Relaxed surfaces of BiAsO3 (P-1)

Miller indices refer to the conventional cell with roughly a = 5.5 Å, b = 6.7 Å, c = 4.5 Å, alpha = 74.9°, beta = 95.4°, gamma = 103.5°. A slab's termination, or an adsorbate's site, needn't be the most stable one. Unless it was free, the lattice is the bulk crystal's, which may come from another functional.

A (010) slab (6 As, 6 Bi and 18 O atoms), relaxed in r2SCAN+D4:
30
Lattice="4.455 0 0 -0.4627 5.477 0 0 0 31.417" pbc="T T F"
As 1.83 3.921 7.228
O 3.553 4.275 7.407
O 1.9 0.069 7.884
Bi 4.33 0.865 7.91
O 1.622 2.832 8.622
O 4.283 0.879 10.028
O 4.076 3.65 10.681
Bi 1.629 2.785 10.752
O 1.984 4.861 11.427
As 3.716 5.227 11.404
As 3.616 2.361 13.637
O 0.892 2.75 13.591
Bi 1.25 4.806 14.277
O 3.253 3.932 14.39
O 3.561 1.223 14.993
O 1.198 4.745 16.424
O 1.507 2.036 17.027
Bi 3.51 1.163 17.14
O 3.868 3.219 17.826
As 1.144 3.607 17.78
As 1.044 0.741 20.013
O 2.776 1.107 19.99
O 0.684 2.318 20.736
Bi 3.13 3.184 20.665
O 0.476 5.089 21.389
O 3.138 3.136 22.795
O 3.323 0.423 23.533
Bi 0.43 5.103 23.507
O 1.207 1.693 24.01
As 2.929 2.047 24.189

A (100) slab (6 As, 6 Bi and 18 O atoms), relaxed in r2SCAN+D4:
30
Lattice="4.455 0 0 -1.895 6.5363 0 0 0 28.8607" pbc="T T F"
O -0.158 4.85 7.315
Bi -0.299 2.82 7.77
As -0.199 6.462 7.96
O 3.412 0.191 8.392
O 2.122 3.121 8.515
O -0.579 6.185 9.692
O 0.043 2.656 9.878
As 1.79 2.799 10.242
Bi 1.877 6.501 10.515
O 1.838 4.386 10.989
O -0.659 6.306 12.547
Bi -0.739 4.208 13.023
As 1.239 1.355 13.316
O 2.967 1.555 13.682
O 1.723 4.579 13.841
O 0.881 0.991 15.019
O -0.363 4.015 15.179
As 1.365 4.215 15.545
Bi 3.343 1.362 15.838
O 1.368 5.801 16.314
O 0.766 1.184 17.871
Bi -1.168 5.606 18.346
As 0.815 2.771 18.618
O 2.561 2.914 18.983
O 1.288 5.921 19.169
O 0.482 2.449 20.345
O -0.808 5.379 20.469
As 0.908 5.644 20.901
Bi 2.903 2.75 21.091
O 2.762 0.72 21.546

A (1-20) slab (8 As, 8 Bi and 24 O atoms), relaxed in r2SCAN+D4:
40
Lattice="4.455 0 0 -0.9695 11.2384 0 0 0 28.1169" pbc="T T F"
Bi 0.636 6.149 7.365
O 3.011 5.511 7.636
O 0.906 4.175 8.005
As 2.651 3.793 8.104
O 0.705 7.354 9.013
O 2.836 3.778 9.84
Bi 0.197 1.758 10.408
O 2.618 1.115 10.842
As 0.708 7.298 10.778
O 0.345 5.581 11.094
O 2.429 7.001 11.129
As 1.272 10.622 11.137
O -0.457 10.997 11.112
Bi 2.81 4.927 11.692
O 0.244 2.948 12.143
O 1.469 10.439 12.903
Bi 3.152 8.551 13.364
As 0.312 2.751 13.915
O 3.544 6.405 13.946
O 1.177 7.857 13.969
O -0.049 1.035 14.148
O 2.039 2.486 14.171
As 0.816 6.141 14.202
Bi 2.431 0.341 14.753
O 3.144 9.691 15.213
O 0.884 5.943 15.974
Bi 2.773 3.965 16.425
O 3.154 1.891 16.988
O 0.783 3.311 17.023
O 0.615 9.133 17.005
As 3.341 9.508 16.979
As 0.42 1.594 17.339
O 2.965 7.776 17.274
Bi 0.931 7.133 17.709
O 2.747 5.114 18.277
O 0.423 1.538 19.104
As 2.932 5.098 20.013
O 0.222 4.716 20.112
O 2.572 3.381 20.481
Bi 0.492 2.743 20.752
